Relaxed surfaces of LaSc4O6 (Cmcm)

Miller indices refer to the conventional cell with roughly a = 3.2 Å, b = 10.4 Å, c = 15.8 Å. A slab's termination, or an adsorbate's site, needn't be the most stable one. Unless it was free, the lattice is the bulk crystal's, which may come from another functional.

A (130) slab (10 La, 60 O and 40 Sc atoms), relaxed in r2SCAN:
110
Lattice="7.0845 0 0 0 15.9115 0 0 0 27.5191" pbc="T T F"
La 1.15 3.978 7.774
O 3.463 3.978 7.794
O 6.261 2.493 8.275
O 6.261 5.462 8.275
Sc 4.181 2.16 8.493
Sc 4.181 5.796 8.493
O 2.05 1.376 8.778
O 2.05 6.58 8.778
Sc 6.97 0.706 9.009
Sc 6.97 7.249 9.009
O 4.84 0.09 9.102
O 4.84 7.865 9.102
Sc 2.75 8.531 9.278
Sc 2.75 15.336 9.278
O 0.711 9.207 9.474
O 0.711 14.661 9.474
Sc 5.665 9.932 9.745
Sc 5.665 13.935 9.745
O 3.53 10.332 9.934
La 1.772 11.934 9.869
O 3.53 13.536 9.934
O 6.406 11.934 10.002
O 1.469 3.978 10.074
La 6.162 3.978 10.296
O 4.111 2.519 10.522
O 4.111 5.437 10.522
Sc 2.05 2.107 10.804
Sc 2.05 5.849 10.804
O 7.042 1.477 10.999
O 7.042 6.479 10.999
Sc 4.965 0.646 11.27
Sc 4.965 7.31 11.27
O 2.744 0.034 11.38
O 2.744 7.922 11.38
Sc 0.551 8.597 11.6
Sc 0.551 15.271 11.6
O 5.612 9.449 11.816
O 5.612 14.418 11.816
Sc 3.515 9.995 12.044
Sc 3.515 13.873 12.044
O 1.43 10.435 12.205
O 1.43 13.433 12.205
O 4.108 11.934 12.476
La 6.565 11.934 12.485
La 4.046 3.978 12.656
O 6.483 3.978 12.69
O 1.997 2.491 12.91
O 1.997 5.464 12.91
Sc 6.982 2.022 13.136
Sc 6.982 5.933 13.136
O 4.877 1.473 13.367
O 4.877 6.482 13.367
Sc 2.818 0.654 13.639
Sc 2.818 7.302 13.639
O 0.644 0 13.76
O 0.644 7.956 13.76
Sc 5.555 8.61 13.88
Sc 5.555 15.257 13.88
O 3.496 9.429 14.152
O 3.496 14.438 14.152
Sc 1.391 9.978 14.383
Sc 1.391 13.889 14.383
O 6.376 10.447 14.609
O 6.376 13.42 14.609
O 1.891 11.934 14.829
La 4.327 11.934 14.863
La 1.808 3.978 15.034
O 4.265 3.978 15.043
O 6.943 2.479 15.314
O 6.943 5.477 15.314
Sc 4.859 2.039 15.475
Sc 4.859 5.917 15.475
O 2.761 1.493 15.703
O 2.761 6.462 15.703
Sc 0.738 0.641 15.919
Sc 0.738 7.315 15.919
O 5.629 7.989 16.14
O 5.629 15.878 16.14
Sc 3.408 8.602 16.249
Sc 3.408 15.266 16.249
O 1.332 9.433 16.52
O 1.332 14.434 16.52
Sc 6.324 10.062 16.715
Sc 6.324 13.805 16.715
O 4.263 10.475 16.998
O 4.263 13.393 16.998
La 2.212 11.934 17.223
O 6.905 11.934 17.445
O 1.967 3.978 17.517
O 4.843 2.376 17.585
O 4.843 5.58 17.585
La 6.601 3.978 17.65
Sc 2.708 1.976 17.774
Sc 2.708 5.98 17.774
O 0.578 1.251 18.045
O 0.578 6.705 18.045
Sc 5.623 0.575 18.241
Sc 5.623 7.38 18.241
O 3.533 8.046 18.417
O 3.533 15.821 18.417
Sc 1.403 8.662 18.51
Sc 1.403 15.205 18.51
O 6.323 9.331 18.741
O 6.323 14.536 18.741
Sc 4.193 10.116 19.026
Sc 4.193 13.752 19.026
O 2.112 10.449 19.244
O 2.112 13.418 19.244
La 0.139 11.934 19.745
O 4.91 11.934 19.725

A (001) slab (4 La, 24 O and 16 Sc atoms), relaxed in r2SCAN:
44
Lattice="3.1842 0 0 0 10.4647 0 0 0 31.5515" pbc="T T F"
La 0 1.477 7.653
O 1.592 3.078 7.904
O 1.592 0.355 9.14
O 0 5.457 9.389
Sc 1.592 4.239 9.488
Sc 0 9.502 9.905
O 0 2.905 10.517
O 1.592 8.053 10.474
Sc 0 6.673 10.978
Sc 1.592 1.388 11.08
O 0 0.072 11.827
O 1.592 5.291 11.797
Sc 0 3.828 12.43
Sc 1.592 9.111 12.435
O 1.592 2.478 13.142
O 0 7.625 13.072
Sc 0 1.042 13.803
Sc 1.592 6.322 13.855
O 0 4.923 14.21
O 1.592 10.103 14.326
La 1.592 3.664 15.726
O 0 1.827 15.799
O 1.592 7.059 15.752
La 0 8.897 15.826
O 0 4.871 17.225
O 1.592 10.155 17.342
Sc 0 1.089 17.697
Sc 1.592 6.274 17.749
O 0 7.711 18.409
O 1.592 2.393 18.48
Sc 0 3.878 19.117
Sc 1.592 9.06 19.122
O 1.592 5.305 19.725
O 0 0.059 19.755
Sc 0 6.62 20.471
Sc 1.592 1.441 20.574
O 1.592 8.138 21.034
O 0 2.82 21.078
Sc 1.592 4.269 21.646
Sc 0 9.471 22.063
O 1.592 0.225 22.163
O 0 5.587 22.412
O 0 8.31 23.648
La 1.592 6.709 23.899

A (013) slab (10 La, 60 O and 40 Sc atoms), relaxed in r2SCAN:
110
Lattice="3.1842 0 0 0 35.1961 0 0 0 27.3354" pbc="T T F"
Sc 1.592 2.756 7.758
Sc 0 5.626 7.799
O 1.592 21.069 8.533
O 0 3.945 8.798
O 1.592 17.661 8.753
La 0 34.867 8.842
Sc 0 22.372 8.938
O 1.592 29.977 8.933
O 1.592 32.834 8.883
O 0 14.902 9.038
O 1.592 23.927 9.017
Sc 0 25.418 9.027
O 1.592 12.085 9.111
O 1.592 26.912 9.125
Sc 0 31.477 9.131
O 1.592 6.443 9.156
O 0 9.239 9.191
Sc 0 28.493 9.179
La 0 19.233 9.269
O 1.592 1.605 9.375
Sc 1.592 15.949 9.667
Sc 0 13.059 9.786
Sc 1.592 10.206 9.904
Sc 0 7.481 10.256
La 1.592 4.298 10.7
O 0 22.079 10.916
O 0 25.465 11.061
Sc 1.592 33.257 11.125
O 0 16.714 11.2
O 1.592 19.486 11.24
Sc 1.592 29.972 11.219
Sc 1.592 1.105 11.322
O 1.592 8.537 11.322
O 0 11.304 11.322
O 1.592 14.003 11.279
Sc 1.592 26.948 11.339
O 0 31.653 11.304
O 0 28.41 11.446
O 0 34.813 11.476
O 0 2.577 11.677
O 0 5.851 11.686
La 1.592 23.646 11.871
Sc 1.592 17.731 12.435
Sc 0 20.479 12.362
Sc 0 15 12.488
Sc 1.592 12.135 12.557
La 0 8.928 13.204
O 1.592 26.708 13.438
O 1.592 30.233 13.357
O 0 13.192 13.546
O 1.592 33.172 13.473
O 1.592 21.49 13.586
Sc 0 31.637 13.59
Sc 0 34.682 13.6
O 1.592 1.07 13.668
Sc 0 2.655 13.736
Sc 0 5.7 13.745
O 1.592 15.847 13.75
O 0 18.669 13.668
O 0 24.145 13.79
O 1.592 4.165 13.862
O 1.592 10.629 13.897
O 1.592 7.104 13.978
La 0 28.409 14.131
Sc 0 22.337 14.847
Sc 1.592 25.202 14.778
Sc 1.592 19.606 14.901
Sc 0 16.858 14.973
La 1.592 13.691 15.465
O 0 31.486 15.649
O 0 34.76 15.659
O 0 2.524 15.859
O 0 8.927 15.89
Sc 1.592 1.036 16.014
O 0 5.684 16.032
Sc 1.592 10.389 15.996
O 0 26.033 16.013
O 1.592 28.8 16.013
Sc 1.592 7.365 16.116
O 1.592 17.851 16.095
O 0 20.623 16.135
O 1.592 23.334 16.056
Sc 1.592 4.08 16.211
O 0 11.872 16.274
O 0 15.258 16.419
La 1.592 33.04 16.635
Sc 0 29.856 17.08
Sc 1.592 27.132 17.431
Sc 0 24.278 17.55
Sc 1.592 21.388 17.669
O 1.592 0.536 17.961
La 0 18.104 18.067
O 0 28.098 18.144
Sc 0 5.86 18.205
Sc 0 8.844 18.156
O 1.592 10.425 18.21
O 1.592 25.252 18.225
O 1.592 30.894 18.179
Sc 0 11.919 18.308
O 1.592 13.41 18.318
O 0 22.435 18.297
O 1.592 7.36 18.403
Sc 0 14.965 18.397
La 0 2.471 18.493
O 1.592 4.503 18.452
O 0 33.393 18.538
O 1.592 19.676 18.582
O 1.592 16.268 18.802
Sc 0 31.712 19.536
Sc 1.592 34.581 19.577

A (025) slab (8 La, 48 O and 32 Sc atoms), relaxed in r2SCAN with the first 35 atoms held:
88
Lattice="3.1842 0 0 1.5921 30.6205 0 0 0 26.4904" pbc="T T F"
Sc 3.184 13.557 11.417
O 1.592 15.063 11.639
Sc 3.184 16.609 11.647
La 3.184 10.267 11.693
Sc 1.592 29.372 11.723
Sc 1.592 1.613 11.839
Sc 3.184 4.203 11.907
O 1.592 18.218 11.873
Sc 1.592 7.065 12.023
Sc 3.184 19.828 12.099
O 1.592 21.373 12.108
La 3.184 26.17 12.053
Sc 3.184 22.879 12.329
O 1.592 24.303 12.685
O 3.184 30.343 12.825
O 1.592 27.724 12.998
O 3.184 2.332 13.207
O 1.592 5.143 13.233
O 3.184 7.954 13.258
O 3.184 13.183 13.467
O 1.592 10.564 13.641
O 3.184 16.604 13.78
Sc 1.592 18.028 14.136
Sc 1.592 3.221 14.442
La 1.592 14.737 14.412
O 3.184 19.534 14.357
Sc 1.592 21.079 14.366
Sc 3.184 6.084 14.558
Sc 1.592 8.673 14.626
O 3.184 22.689 14.592
Sc 3.184 11.535 14.742
La 3.184 0.019 14.772
Sc 1.592 24.298 14.818
O 3.184 25.844 14.827
Sc 1.592 27.349 15.048
O 3.184 4.49 8.246
O 3.184 7.898 8.243
O 1.592 29.55 8.266
O 1.592 1.714 8.352
Sc 1.592 9.178 8.71
La 1.592 6.013 8.878
O 3.184 10.733 8.893
Sc 3.184 2.716 9.039
Sc 1.592 12.237 8.984
Sc 3.184 24.867 9.006
Sc 1.592 27.661 8.952
Sc 3.184 30.465 9.019
O 3.184 13.734 9.223
Sc 1.592 15.316 9.411
O 3.184 16.818 9.364
La 1.592 21.651 9.599
Sc 1.592 18.272 9.723
O 3.184 19.674 9.741
O 1.592 25.948 10.137
O 3.184 23.413 10.352
O 3.184 28.623 10.481
O 3.184 0.662 10.561
O 1.592 3.379 10.603
O 1.592 8.735 10.664
O 3.184 6.099 10.878
O 1.592 12.126 11.022
O 3.184 28.781 15.444
O 3.184 4.188 15.587
O 1.592 1.55 15.801
O 1.592 6.906 15.86
O 3.184 9.621 15.894
O 1.592 12.285 16.009
O 1.592 17.505 16.092
O 3.184 14.975 16.29
O 1.592 21.203 16.7
Sc 3.184 22.62 16.742
La 3.184 19.2 16.902
O 1.592 24.072 17.099
Sc 3.184 25.581 17.057
O 1.592 27.168 17.244
Sc 3.184 7.568 17.427
Sc 1.592 10.441 17.439
Sc 1.592 16.008 17.488
Sc 3.184 28.665 17.481
La 1.592 4.27 17.585
Sc 3.184 13.284 17.59
O 1.592 30.171 17.574
Sc 1.592 1.105 17.757
O 1.592 8.568 18.108
O 3.184 2.384 18.224
O 3.184 5.791 18.218
O 3.184 11.344 18.191
O 1.592 14.167 18.377
